Relaxed structures from a DFT study of these cases:
- a 2-atom Ta cluster on bare WC(0001), ending in W
- a single Ta adatom on bare WC(0001), ending in W
- a 3-atom Ta cluster on bare WC(0001), ending in W
- a 4-atom Ta cluster on bare WC(0001), ending in W

They can include metastable forms and reference structures, such as a clean host or a free molecule. Learned potentials proposed many of the starting structures, and made any amorphous part.

A slab (C36TaW48), relaxed in r2SCAN+rVV10 with the first 36 atoms held:
85
Lattice="10.0706 0 0 -5.0353 8.7213 0 0 0 27" pbc="T T F"
W 0 0 2
W 5.035 0 2
W 2.518 1.454 2
W 7.553 1.454 2
W 0 2.907 2
W 5.035 2.907 2
W -2.518 4.361 2
W 2.518 4.361 2
W 0 5.814 2
W 5.035 5.814 2
W -2.518 7.268 2
W 2.518 7.268 2
C 1.678 0 3.416
C 6.714 0 3.416
C -0.839 1.454 3.416
C 4.196 1.454 3.416
C 1.678 2.907 3.416
C 6.714 2.907 3.416
C -0.839 4.361 3.416
C 4.196 4.361 3.416
C -3.357 5.814 3.416
C 1.678 5.814 3.416
C -0.839 7.268 3.416
C 4.196 7.268 3.416
W 0 0 4.833
W 5.035 0 4.833
W 2.518 1.454 4.833
W 7.553 1.454 4.833
W 0 2.907 4.833
W 5.035 2.907 4.833
W -2.518 4.361 4.833
W 2.518 4.361 4.833
W 0 5.814 4.833
W 5.035 5.814 4.833
W -2.518 7.268 4.833
W 2.518 7.268 4.833
C 1.678 -0.001 6.251
C 6.713 0.001 6.25
C -0.839 1.454 6.252
C 4.196 1.453 6.25
C 1.677 2.907 6.25
C 6.714 2.906 6.25
C -0.838 4.361 6.25
C 4.196 4.361 6.258
C -3.357 5.815 6.25
C 1.677 5.815 6.25
C -0.839 7.268 6.252
C 4.197 7.269 6.25
W 5.034 0 7.667
W 10.069 0 7.667
W 2.514 1.448 7.669
W 7.553 1.454 7.667
W 0 2.906 7.667
W 5.036 2.906 7.671
W -2.51 4.361 7.669
W 2.516 4.361 7.671
W 0 5.815 7.667
W 5.036 5.815 7.671
W -2.517 7.267 7.667
W 2.514 7.274 7.669
C 1.681 0.005 9.11
C 4.176 1.435 9.09
C -0.84 1.453 9.096
C 1.672 2.88 9.09
C 6.74 2.916 9.09
C -0.845 4.361 9.11
C 4.195 4.359 9.121
C -3.33 5.805 9.09
C 1.672 5.842 9.09
C -0.84 7.267 9.096
C 4.175 7.286 9.09
C 1.681 8.716 9.11
W 0.003 0.016 10.456
W 7.565 1.443 10.457
W 2.524 1.464 10.469
W -0.015 2.902 10.457
W 5.058 2.869 10.476
W 2.474 4.361 10.476
W 7.541 4.361 10.47
W -0.015 5.819 10.457
W 5.057 5.852 10.475
W -2.506 7.279 10.456
W 2.524 7.258 10.469
W 0.003 8.706 10.457
Ta 4.198 4.359 12.418

A slab (C36TaW48), relaxed in RPBE with the first 36 atoms held:
85
Lattice="10.0706 0 0 -5.0353 8.7213 0 0 0 27" pbc="T T F"
W 0 0 2
W 5.035 0 2
W 2.518 1.454 2
W 7.553 1.454 2
W 0 2.907 2
W 5.035 2.907 2
W -2.518 4.361 2
W 2.518 4.361 2
W 0 5.814 2
W 5.035 5.814 2
W -2.518 7.268 2
W 2.518 7.268 2
C 1.678 0 3.416
C 6.714 0 3.416
C -0.839 1.454 3.416
C 4.196 1.454 3.416
C 1.678 2.907 3.416
C 6.714 2.907 3.416
C -0.839 4.361 3.416
C 4.196 4.361 3.416
C -3.357 5.814 3.416
C 1.678 5.814 3.416
C -0.839 7.268 3.416
C 4.196 7.268 3.416
W 0 0 4.833
W 5.035 0 4.833
W 2.518 1.454 4.833
W 7.553 1.454 4.833
W 0 2.907 4.833
W 5.035 2.907 4.833
W -2.518 4.361 4.833
W 2.518 4.361 4.833
W 0 5.814 4.833
W 5.035 5.814 4.833
W -2.518 7.268 4.833
W 2.518 7.268 4.833
C 1.678 0 6.27
C 6.713 0.001 6.27
C -0.839 1.454 6.272
C 4.197 1.453 6.269
C 1.678 2.908 6.269
C 6.714 2.906 6.269
C -0.839 4.361 6.27
C 4.196 4.361 6.277
C -3.357 5.815 6.269
C 1.678 5.814 6.269
C -0.839 7.268 6.272
C 4.197 7.268 6.269
W 5.034 0 7.702
W 10.07 0 7.702
W 2.515 1.449 7.704
W 7.553 1.455 7.702
W 0.001 2.906 7.702
W 5.036 2.906 7.707
W -2.512 4.361 7.704
W 2.517 4.361 7.707
W 0.001 5.815 7.702
W 5.036 5.815 7.707
W -2.517 7.267 7.702
W 2.515 7.273 7.704
C 4.178 1.438 9.144
C -0.839 1.454 9.149
C 1.674 2.884 9.144
C 6.736 2.915 9.144
C -3.334 5.807 9.144
C 1.674 5.838 9.144
C -0.839 7.268 9.149
C 4.178 7.284 9.144
C 1.682 0.006 9.163
C -0.846 4.361 9.163
C 4.196 4.361 9.175
C 1.682 8.716 9.163
W 0.003 0.015 10.523
W 7.564 1.443 10.523
W 2.523 1.464 10.535
W -0.015 2.903 10.523
W 7.541 4.361 10.535
W -0.015 5.819 10.523
W -2.506 7.278 10.523
W 2.523 7.258 10.535
W 0.003 8.706 10.523
W 5.055 2.873 10.551
W 2.478 4.361 10.551
W 5.055 5.849 10.551
Ta 4.197 4.36 12.527

A slab (C36TaW48), relaxed in PBEsol with the first 36 atoms held:
85
Lattice="10.0706 0 0 -5.0353 8.7213 0 0 0 27" pbc="T T F"
W 0 0 2
W 5.035 0 2
W 2.518 1.454 2
W 7.553 1.454 2
W 0 2.907 2
W 5.035 2.907 2
W -2.518 4.361 2
W 2.518 4.361 2
W 0 5.814 2
W 5.035 5.814 2
W -2.518 7.268 2
W 2.518 7.268 2
C 1.678 0 3.416
C 6.714 0 3.416
C -0.839 1.454 3.416
C 4.196 1.454 3.416
C 1.678 2.907 3.416
C 6.714 2.907 3.416
C -0.839 4.361 3.416
C 4.196 4.361 3.416
C -3.357 5.814 3.416
C 1.678 5.814 3.416
C -0.839 7.268 3.416
C 4.196 7.268 3.416
W 0 0 4.833
W 5.035 0 4.833
W 2.518 1.454 4.833
W 7.553 1.454 4.833
W 0 2.907 4.833
W 5.035 2.907 4.833
W -2.518 4.361 4.833
W 2.518 4.361 4.833
W 0 5.814 4.833
W 5.035 5.814 4.833
W -2.518 7.268 4.833
W 2.518 7.268 4.833
C 1.678 0 6.246
C 6.713 0.001 6.245
C -0.839 1.454 6.247
C 4.196 1.453 6.245
C 1.678 2.907 6.245
C 6.714 2.907 6.245
C -0.839 4.361 6.246
C -3.357 5.815 6.245
C 1.678 5.814 6.245
C -0.839 7.268 6.247
C 4.196 7.269 6.245
C 4.196 4.361 6.253
W -0.001 0 7.659
W 5.034 0 7.659
W 2.514 1.448 7.661
W 7.553 1.455 7.659
W 0.001 2.906 7.659
W 5.036 2.906 7.662
W -2.511 4.361 7.661
W 2.517 4.361 7.662
W 0.001 5.815 7.659
W 5.036 5.815 7.662
W -2.517 7.267 7.659
W 2.514 7.273 7.661
C 1.682 0.006 9.098
C 4.177 1.436 9.079
C -0.839 1.454 9.083
C 1.673 2.882 9.08
C 6.738 2.915 9.079
C -0.847 4.361 9.098
C 4.196 4.361 9.11
C -3.333 5.806 9.079
C 1.673 5.839 9.079
C -0.839 7.268 9.083
C 4.177 7.285 9.079
C 1.682 8.715 9.098
W 0.003 0.016 10.436
W 7.565 1.443 10.435
W 2.524 1.464 10.448
W -0.015 2.902 10.436
W 7.541 4.361 10.448
W -0.015 5.819 10.435
W -2.506 7.278 10.436
W 2.524 7.257 10.448
W 0.003 8.706 10.435
W 5.057 2.869 10.458
W 2.474 4.361 10.458
W 5.057 5.852 10.458
Ta 4.197 4.36 12.388

A slab (C36Ta2W48), relaxed in r2SCAN+rVV10 with the first 36 atoms held:
86
Lattice="10.0706 0 0 -5.0353 8.7213 0 0 0 27" pbc="T T F"
W 0 0 2
W 5.035 0 2
W 2.518 1.454 2
W 7.553 1.454 2
W 0 2.907 2
W 5.035 2.907 2
W -2.518 4.361 2
W 2.518 4.361 2
W 0 5.814 2
W 5.035 5.814 2
W -2.518 7.268 2
W 2.518 7.268 2
C 1.678 0 3.416
C 6.714 0 3.416
C -0.839 1.454 3.416
C 4.196 1.454 3.416
C 1.678 2.907 3.416
C 6.714 2.907 3.416
C -0.839 4.361 3.416
C 4.196 4.361 3.416
C -3.357 5.814 3.416
C 1.678 5.814 3.416
C -0.839 7.268 3.416
C 4.196 7.268 3.416
W 0 0 4.833
W 5.035 0 4.833
W 2.518 1.454 4.833
W 7.553 1.454 4.833
W 0 2.907 4.833
W 5.035 2.907 4.833
W -2.518 4.361 4.833
W 2.518 4.361 4.833
W 0 5.814 4.833
W 5.035 5.814 4.833
W -2.518 7.268 4.833
W 2.518 7.268 4.833
C 1.68 2.906 6.248
C 4.196 4.362 6.25
C 1.678 -0.001 6.251
C 6.713 0.001 6.255
C -0.838 1.451 6.254
C 4.199 1.451 6.251
C 6.717 2.907 6.257
C -0.84 4.364 6.257
C -3.357 5.813 6.255
C 1.676 5.816 6.252
C -0.839 7.266 6.255
C 4.195 7.268 6.252
W 10.068 0.001 7.668
W 7.553 1.449 7.676
W 2.523 1.45 7.661
W 0.006 2.906 7.662
W 5.036 2.907 7.66
W -2.518 4.362 7.674
W 2.52 4.365 7.66
W -0.005 5.814 7.676
W 5.033 5.82 7.667
W -2.519 7.268 7.669
W 2.512 7.27 7.669
W 0 8.716 7.674
C 6.705 0.001 9.111
C -0.827 1.449 9.088
C 4.192 1.431 9.09
C 1.711 2.905 9.065
C 6.709 2.89 9.114
C -0.85 4.362 9.123
C 4.18 4.386 9.084
C 1.674 5.821 9.101
C 6.697 5.833 9.095
C -0.839 7.268 9.118
C 4.194 7.269 9.106
C -3.356 8.718 9.1
W 2.513 1.438 10.446
W 2.492 4.365 10.448
W 5.021 0.006 10.478
W 7.56 1.45 10.526
W 0.041 2.891 10.456
W 4.996 2.931 10.453
W 7.518 4.374 10.51
W 0.01 5.826 10.482
W 5.007 5.822 10.462
W -2.52 7.266 10.46
W 2.518 7.263 10.458
W -5.021 8.707 10.461
Ta 6.361 2.595 12.568
Ta -1.326 3.342 12.575

A slab (C36Ta2W48), relaxed in RPBE with the first 36 atoms held:
86
Lattice="10.0706 0 0 -5.0353 8.7213 0 0 0 27" pbc="T T F"
W 0 0 2
W 5.035 0 2
W 2.518 1.454 2
W 7.553 1.454 2
W 0 2.907 2
W 5.035 2.907 2
W -2.518 4.361 2
W 2.518 4.361 2
W 0 5.814 2
W 5.035 5.814 2
W -2.518 7.268 2
W 2.518 7.268 2
C 1.678 0 3.416
C 6.714 0 3.416
C -0.839 1.454 3.416
C 4.196 1.454 3.416
C 1.678 2.907 3.416
C 6.714 2.907 3.416
C -0.839 4.361 3.416
C 4.196 4.361 3.416
C -3.357 5.814 3.416
C 1.678 5.814 3.416
C -0.839 7.268 3.416
C 4.196 7.268 3.416
W 0 0 4.833
W 5.035 0 4.833
W 2.518 1.454 4.833
W 7.553 1.454 4.833
W 0 2.907 4.833
W 5.035 2.907 4.833
W -2.518 4.361 4.833
W 2.518 4.361 4.833
W 0 5.814 4.833
W 5.035 5.814 4.833
W -2.518 7.268 4.833
W 2.518 7.268 4.833
C 6.714 0.001 6.273
C -0.838 1.451 6.271
C 4.199 1.451 6.269
C 1.68 2.906 6.266
C 6.717 2.907 6.275
C -0.84 4.364 6.275
C 4.196 4.362 6.268
C -3.357 5.813 6.273
C 1.676 5.816 6.271
C -0.839 7.267 6.273
C 4.195 7.268 6.271
C -3.357 8.72 6.27
W 10.068 0.002 7.703
W 7.553 1.45 7.711
W 2.523 1.451 7.695
W 0.005 2.907 7.697
W 5.036 2.907 7.696
W -2.518 4.362 7.709
W 2.519 4.365 7.694
W -0.005 5.814 7.712
W 5.033 5.819 7.702
W -2.519 7.268 7.704
W 2.512 7.271 7.704
W 0 8.717 7.71
C -0.83 1.448 9.139
C 4.194 1.434 9.142
C 1.707 2.905 9.117
C 4.18 4.383 9.136
C 6.7 5.829 9.147
C 6.709 0.006 9.165
C 6.709 2.89 9.169
C -0.852 4.36 9.177
C 1.674 5.82 9.152
C -0.838 7.268 9.17
C 4.193 7.27 9.156
C -3.356 8.718 9.151
W 5.024 0.005 10.544
W 2.515 1.439 10.51
W 0.04 2.888 10.525
W 4.997 2.931 10.525
W 2.493 4.365 10.513
W 5.007 5.823 10.527
W -2.52 7.266 10.525
W 2.516 7.265 10.522
W -5.024 8.707 10.526
W 7.565 1.455 10.603
W 7.516 4.374 10.585
W 0.01 5.824 10.551
Ta 6.358 2.604 12.686
Ta -1.31 3.376 12.69

A slab (C36Ta2W48), relaxed in PBEsol with the first 36 atoms held:
86
Lattice="10.0706 0 0 -5.0353 8.7213 0 0 0 27" pbc="T T F"
W 0 0 2
W 5.035 0 2
W 2.518 1.454 2
W 7.553 1.454 2
W 0 2.907 2
W 5.035 2.907 2
W -2.518 4.361 2
W 2.518 4.361 2
W 0 5.814 2
W 5.035 5.814 2
W -2.518 7.268 2
W 2.518 7.268 2
C 1.678 0 3.416
C 6.714 0 3.416
C -0.839 1.454 3.416
C 4.196 1.454 3.416
C 1.678 2.907 3.416
C 6.714 2.907 3.416
C -0.839 4.361 3.416
C 4.196 4.361 3.416
C -3.357 5.814 3.416
C 1.678 5.814 3.416
C -0.839 7.268 3.416
C 4.196 7.268 3.416
W 0 0 4.833
W 5.035 0 4.833
W 2.518 1.454 4.833
W 7.553 1.454 4.833
W 0 2.907 4.833
W 5.035 2.907 4.833
W -2.518 4.361 4.833
W 2.518 4.361 4.833
W 0 5.814 4.833
W 5.035 5.814 4.833
W -2.518 7.268 4.833
W 2.518 7.268 4.833
C 6.714 0.001 6.249
C -0.838 1.451 6.247
C 4.199 1.451 6.245
C 1.68 2.906 6.242
C 4.196 4.362 6.244
C -3.357 5.813 6.249
C 1.676 5.817 6.246
C -0.839 7.267 6.249
C 4.195 7.268 6.246
C -3.357 8.72 6.245
C 6.717 2.907 6.251
C -0.84 4.365 6.251
W 10.068 0.001 7.66
W 7.553 1.449 7.667
W 2.523 1.45 7.652
W 0.006 2.906 7.653
W 5.035 2.907 7.652
W -2.518 4.363 7.664
W 2.519 4.365 7.652
W -0.004 5.815 7.669
W 5.033 5.819 7.659
W -2.519 7.268 7.661
W 2.513 7.27 7.661
W 0 8.716 7.667
C 6.708 0.004 9.1
C -0.829 1.448 9.075
C 4.193 1.433 9.077
C 1.71 2.904 9.054
C 6.708 2.89 9.098
C -0.852 4.361 9.109
C 4.179 4.385 9.072
C 1.674 5.82 9.088
C 6.697 5.833 9.082
C -0.838 7.268 9.106
C 4.193 7.269 9.092
C -3.356 8.718 9.087
W 2.514 1.438 10.426
W 0.042 2.89 10.436
W 4.996 2.931 10.436
W 2.492 4.365 10.428
W 5.007 5.822 10.443
W -2.519 7.267 10.44
W 2.517 7.263 10.438
W -5.023 8.707 10.44
W 5.024 0.007 10.46
W 7.563 1.455 10.508
W 7.514 4.372 10.489
W 0.009 5.822 10.465
Ta 6.368 2.615 12.542
Ta -1.326 3.357 12.545

A slab (C36Ta3W48), relaxed in r2SCAN+rVV10 with the first 36 atoms held:
87
Lattice="10.0706 0 0 -5.0353 8.7213 0 0 0 27" pbc="T T F"
W 0 0 2
W 5.035 0 2
W 2.518 1.454 2
W 7.553 1.454 2
W 0 2.907 2
W 5.035 2.907 2
W -2.518 4.361 2
W 2.518 4.361 2
W 0 5.814 2
W 5.035 5.814 2
W -2.518 7.268 2
W 2.518 7.268 2
C 1.678 0 3.416
C 6.714 0 3.416
C -0.839 1.454 3.416
C 4.196 1.454 3.416
C 1.678 2.907 3.416
C 6.714 2.907 3.416
C -0.839 4.361 3.416
C 4.196 4.361 3.416
C -3.357 5.814 3.416
C 1.678 5.814 3.416
C -0.839 7.268 3.416
C 4.196 7.268 3.416
W 0 0 4.833
W 5.035 0 4.833
W 2.518 1.454 4.833
W 7.553 1.454 4.833
W 0 2.907 4.833
W 5.035 2.907 4.833
W -2.518 4.361 4.833
W 2.518 4.361 4.833
W 0 5.814 4.833
W 5.035 5.814 4.833
W -2.518 7.268 4.833
W 2.518 7.268 4.833
C -0.838 4.36 6.25
C 1.68 0 6.253
C 6.712 0.001 6.252
C -0.838 1.453 6.251
C 4.195 1.451 6.252
C 1.68 2.906 6.251
C 6.715 2.907 6.254
C 4.195 4.361 6.253
C -3.355 5.816 6.255
C 1.677 5.816 6.251
C -0.84 7.269 6.254
C 4.194 7.269 6.251
W -0.001 0.002 7.667
W 5.029 -0.001 7.676
W 2.52 1.447 7.673
W 7.553 1.454 7.664
W 0.008 2.908 7.666
W 5.034 2.906 7.667
W -2.514 4.361 7.669
W 2.518 4.362 7.663
W 0.002 5.815 7.668
W 5.034 5.818 7.667
W -2.519 7.265 7.675
W 2.513 7.275 7.669
C 4.192 1.446 9.109
C -0.812 1.455 9.086
C 1.676 2.886 9.096
C 6.716 2.899 9.093
C -0.819 4.359 9.087
C 4.185 4.368 9.087
C 1.665 5.839 9.088
C 6.714 5.812 9.112
C -0.84 7.268 9.108
C 4.182 7.285 9.088
C -3.356 8.719 9.106
C 1.664 8.714 9.101
W 7.599 1.441 10.466
W 2.497 1.453 10.468
W 0.008 2.884 10.459
W 5.03 2.922 10.521
W -2.496 4.336 10.501
W 2.487 4.385 10.463
W -0.022 5.812 10.459
W 5.013 5.825 10.494
W -2.507 7.28 10.479
W 2.492 7.266 10.464
W -5.025 8.703 10.458
W 0.008 8.71 10.478
Ta 6.434 2.47 12.609
Ta 3.946 4.075 12.63
Ta 6.338 5.162 12.606

A slab (C36Ta3W48), relaxed in r2SCAN+rVV10 with the first 36 atoms held:
87
Lattice="10.0706 0 0 -5.0353 8.7213 0 0 0 27" pbc="T T F"
W 0 0 2
W 5.035 0 2
W 2.518 1.454 2
W 7.553 1.454 2
W 0 2.907 2
W 5.035 2.907 2
W -2.518 4.361 2
W 2.518 4.361 2
W 0 5.814 2
W 5.035 5.814 2
W -2.518 7.268 2
W 2.518 7.268 2
C 1.678 0 3.416
C 6.714 0 3.416
C -0.839 1.454 3.416
C 4.196 1.454 3.416
C 1.678 2.907 3.416
C 6.714 2.907 3.416
C -0.839 4.361 3.416
C 4.196 4.361 3.416
C -3.357 5.814 3.416
C 1.678 5.814 3.416
C -0.839 7.268 3.416
C 4.196 7.268 3.416
W 0 0 4.833
W 5.035 0 4.833
W 2.518 1.454 4.833
W 7.553 1.454 4.833
W 0 2.907 4.833
W 5.035 2.907 4.833
W -2.518 4.361 4.833
W 2.518 4.361 4.833
W 0 5.814 4.833
W 5.035 5.814 4.833
W -2.518 7.268 4.833
W 2.518 7.268 4.833
C 6.714 0 6.249
C 1.681 -0.001 6.251
C -0.84 1.457 6.252
C 4.199 1.456 6.251
C 1.678 2.909 6.252
C 6.715 2.91 6.252
C -0.841 4.361 6.253
C 4.197 4.361 6.253
C 1.677 5.812 6.252
C 6.71 5.815 6.254
C -0.84 7.267 6.251
C 4.195 7.265 6.256
W 0.001 0 7.656
W 2.525 1.454 7.664
W 7.549 1.459 7.665
W -0.002 2.913 7.673
W 5.042 2.912 7.666
W -2.522 4.367 7.676
W 2.515 4.352 7.671
W -0.005 5.809 7.667
W 5.033 5.817 7.679
W -2.516 7.266 7.67
W 2.516 7.262 7.667
W 0.006 8.719 7.663
C 4.233 1.453 9.076
C 9.206 1.488 9.09
C 1.685 2.906 9.1
C 6.719 2.915 9.107
C -0.853 4.358 9.103
C 4.194 4.359 9.103
C -3.358 5.824 9.119
C 1.668 5.791 9.088
C -0.843 7.26 9.105
C 4.193 7.263 9.11
C -3.332 8.712 9.085
C 1.674 8.707 9.085
W 0.014 0.06 10.451
W 7.53 1.427 10.497
W 2.58 1.457 10.458
W -0.003 2.923 10.532
W 5.036 2.913 10.455
W 2.537 4.375 10.464
W 7.536 4.368 10.474
W -0.016 5.809 10.454
W 5.016 5.818 10.512
W 2.461 7.24 10.476
W -2.507 7.259 10.469
W -0.015 8.712 10.453
Ta 4.123 7.834 12.543
Ta 1.15 1.093 12.644
Ta 8.864 1.928 12.677

A slab (C36Ta3W48), relaxed in r2SCAN+rVV10 with the first 36 atoms held:
87
Lattice="10.0706 0 0 -5.0353 8.7213 0 0 0 27" pbc="T T F"
W 0 0 2
W 5.035 0 2
W 2.518 1.454 2
W 7.553 1.454 2
W 0 2.907 2
W 5.035 2.907 2
W -2.518 4.361 2
W 2.518 4.361 2
W 0 5.814 2
W 5.035 5.814 2
W -2.518 7.268 2
W 2.518 7.268 2
C 1.678 0 3.416
C 6.714 0 3.416
C -0.839 1.454 3.416
C 4.196 1.454 3.416
C 1.678 2.907 3.416
C 6.714 2.907 3.416
C -0.839 4.361 3.416
C 4.196 4.361 3.416
C -3.357 5.814 3.416
C 1.678 5.814 3.416
C -0.839 7.268 3.416
C 4.196 7.268 3.416
W 0 0 4.833
W 5.035 0 4.833
W 2.518 1.454 4.833
W 7.553 1.454 4.833
W 0 2.907 4.833
W 5.035 2.907 4.833
W -2.518 4.361 4.833
W 2.518 4.361 4.833
W 0 5.814 4.833
W 5.035 5.814 4.833
W -2.518 7.268 4.833
W 2.518 7.268 4.833
C -0.84 7.266 6.25
C 1.678 0.002 6.254
C 6.714 -0.001 6.254
C -0.837 1.453 6.252
C 4.194 1.453 6.254
C 1.678 2.906 6.253
C 6.714 2.908 6.253
C -0.839 4.359 6.251
C 4.197 4.363 6.25
C -3.358 5.816 6.251
C 1.678 5.813 6.251
C 4.196 7.27 6.252
W 0.004 0.005 7.676
W 2.52 1.453 7.675
W 7.555 1.454 7.667
W 0.004 2.902 7.673
W 5.032 2.91 7.667
W -2.518 4.361 7.663
W 2.517 4.363 7.667
W -0.005 5.808 7.666
W 5.031 5.822 7.669
W -2.519 7.266 7.668
W 2.517 7.268 7.665
W -0.002 8.718 7.669
C 1.679 0 9.108
C -0.83 1.454 9.109
C 4.198 1.452 9.111
C 1.68 2.905 9.106
C 6.712 2.921 9.086
C -0.819 4.353 9.095
C 4.189 4.382 9.088
C -3.371 5.838 9.089
C 1.664 5.791 9.086
C -0.847 7.25 9.086
C 4.21 7.276 9.102
C 1.684 8.716 9.093
W 2.502 1.45 10.48
W 7.542 1.468 10.52
W 0.011 2.924 10.467
W 5.035 2.932 10.493
W 2.529 4.342 10.458
W -2.522 4.399 10.463
W 0.016 5.795 10.459
W 5.05 5.835 10.465
W 2.506 7.221 10.466
W -2.504 7.285 10.459
W 0.012 8.689 10.5
W 5.041 8.709 10.479
Ta 7.237 0.031 12.61
Ta 4.946 1.454 12.608
Ta 7.076 2.983 12.633

A slab (C36Ta3W48), relaxed in RPBE with the first 36 atoms held:
87
Lattice="10.0706 0 0 -5.0353 8.7213 0 0 0 27" pbc="T T F"
W 0 0 2
W 5.035 0 2
W 2.518 1.454 2
W 7.553 1.454 2
W 0 2.907 2
W 5.035 2.907 2
W -2.518 4.361 2
W 2.518 4.361 2
W 0 5.814 2
W 5.035 5.814 2
W -2.518 7.268 2
W 2.518 7.268 2
C 1.678 0 3.416
C 6.714 0 3.416
C -0.839 1.454 3.416
C 4.196 1.454 3.416
C 1.678 2.907 3.416
C 6.714 2.907 3.416
C -0.839 4.361 3.416
C 4.196 4.361 3.416
C -3.357 5.814 3.416
C 1.678 5.814 3.416
C -0.839 7.268 3.416
C 4.196 7.268 3.416
W 0 0 4.833
W 5.035 0 4.833
W 2.518 1.454 4.833
W 7.553 1.454 4.833
W 0 2.907 4.833
W 5.035 2.907 4.833
W -2.518 4.361 4.833
W 2.518 4.361 4.833
W 0 5.814 4.833
W 5.035 5.814 4.833
W -2.518 7.268 4.833
W 2.518 7.268 4.833
C 1.677 0.001 6.273
C -0.838 1.453 6.27
C 4.193 1.453 6.273
C 1.678 2.906 6.272
C 6.713 2.908 6.271
C -0.839 4.36 6.27
C 4.197 4.362 6.269
C -3.357 5.815 6.27
C 1.679 5.813 6.27
C -0.84 7.267 6.269
C 4.196 7.269 6.271
C 1.678 8.72 6.272
W 0.002 0.004 7.71
W 2.52 1.453 7.71
W 7.554 1.454 7.701
W 0.003 2.903 7.706
W 5.032 2.909 7.702
W -2.518 4.361 7.699
W 2.517 4.362 7.701
W -0.003 5.809 7.701
W 5.032 5.82 7.704
W -2.519 7.267 7.703
W 2.517 7.269 7.7
W -0.001 8.719 7.704
C 6.713 2.921 9.141
C -0.821 4.355 9.147
C 4.192 4.378 9.141
C -3.367 5.835 9.143
C 1.669 5.795 9.14
C -0.844 7.254 9.139
C 1.687 8.716 9.149
C 1.677 0.001 9.159
C -0.837 1.453 9.161
C 4.199 1.452 9.166
C 1.678 2.904 9.157
C 4.207 7.273 9.154
W 2.496 1.451 10.548
W 0.008 2.922 10.53
W 2.527 4.344 10.522
W -2.518 4.395 10.539
W 0.015 5.797 10.524
W 5.049 5.832 10.531
W 2.51 7.225 10.544
W -2.505 7.284 10.524
W 5.037 8.712 10.543
W 7.539 1.469 10.583
W 5.034 2.929 10.562
W 0.011 8.69 10.569
Ta 7.224 0.05 12.728
Ta 4.891 1.446 12.726
Ta 7.032 2.99 12.756

A slab (C36Ta3W48), relaxed in PBEsol with the first 36 atoms held:
87
Lattice="10.0706 0 0 -5.0353 8.7213 0 0 0 27" pbc="T T F"
W 0 0 2
W 5.035 0 2
W 2.518 1.454 2
W 7.553 1.454 2
W 0 2.907 2
W 5.035 2.907 2
W -2.518 4.361 2
W 2.518 4.361 2
W 0 5.814 2
W 5.035 5.814 2
W -2.518 7.268 2
W 2.518 7.268 2
C 1.678 0 3.416
C 6.714 0 3.416
C -0.839 1.454 3.416
C 4.196 1.454 3.416
C 1.678 2.907 3.416
C 6.714 2.907 3.416
C -0.839 4.361 3.416
C 4.196 4.361 3.416
C -3.357 5.814 3.416
C 1.678 5.814 3.416
C -0.839 7.268 3.416
C 4.196 7.268 3.416
W 0 0 4.833
W 5.035 0 4.833
W 2.518 1.454 4.833
W 7.553 1.454 4.833
W 0 2.907 4.833
W 5.035 2.907 4.833
W -2.518 4.361 4.833
W 2.518 4.361 4.833
W 0 5.814 4.833
W 5.035 5.814 4.833
W -2.518 7.268 4.833
W 2.518 7.268 4.833
C 1.677 0.002 6.249
C -0.837 1.453 6.246
C 4.193 1.453 6.249
C 1.678 2.906 6.248
C 6.714 2.909 6.247
C -0.839 4.359 6.246
C 4.197 4.363 6.245
C -3.357 5.816 6.246
C 1.678 5.813 6.245
C -0.839 7.266 6.244
C 4.196 7.269 6.247
C 1.678 8.72 6.247
W 0.003 0.004 7.668
W 2.519 1.453 7.668
W 7.555 1.454 7.654
W 0.003 2.902 7.664
W 5.031 2.91 7.657
W -2.518 4.362 7.655
W 2.517 4.363 7.659
W -0.003 5.809 7.659
W 5.032 5.821 7.661
W -2.519 7.266 7.66
W 2.517 7.268 7.657
W -0.002 8.718 7.66
C 1.678 0 9.096
C -0.834 1.454 9.096
C 4.197 1.452 9.098
C 1.679 2.905 9.094
C 6.712 2.921 9.069
C -0.82 4.354 9.084
C 4.19 4.381 9.077
C -3.368 5.837 9.079
C 1.667 5.793 9.076
C -0.845 7.25 9.076
C 4.209 7.274 9.089
C 1.685 8.716 9.076
W 0.009 2.923 10.449
W 2.528 4.343 10.439
W -2.521 4.393 10.449
W 0.016 5.795 10.441
W 5.05 5.835 10.446
W -2.504 7.285 10.441
W 2.501 1.451 10.464
W 7.537 1.466 10.487
W 5.037 2.931 10.472
W 2.509 7.228 10.452
W 0.014 8.69 10.479
W 5.038 8.71 10.459
Ta 7.205 0.043 12.58
Ta 4.922 1.45 12.584
Ta 7.045 2.968 12.602
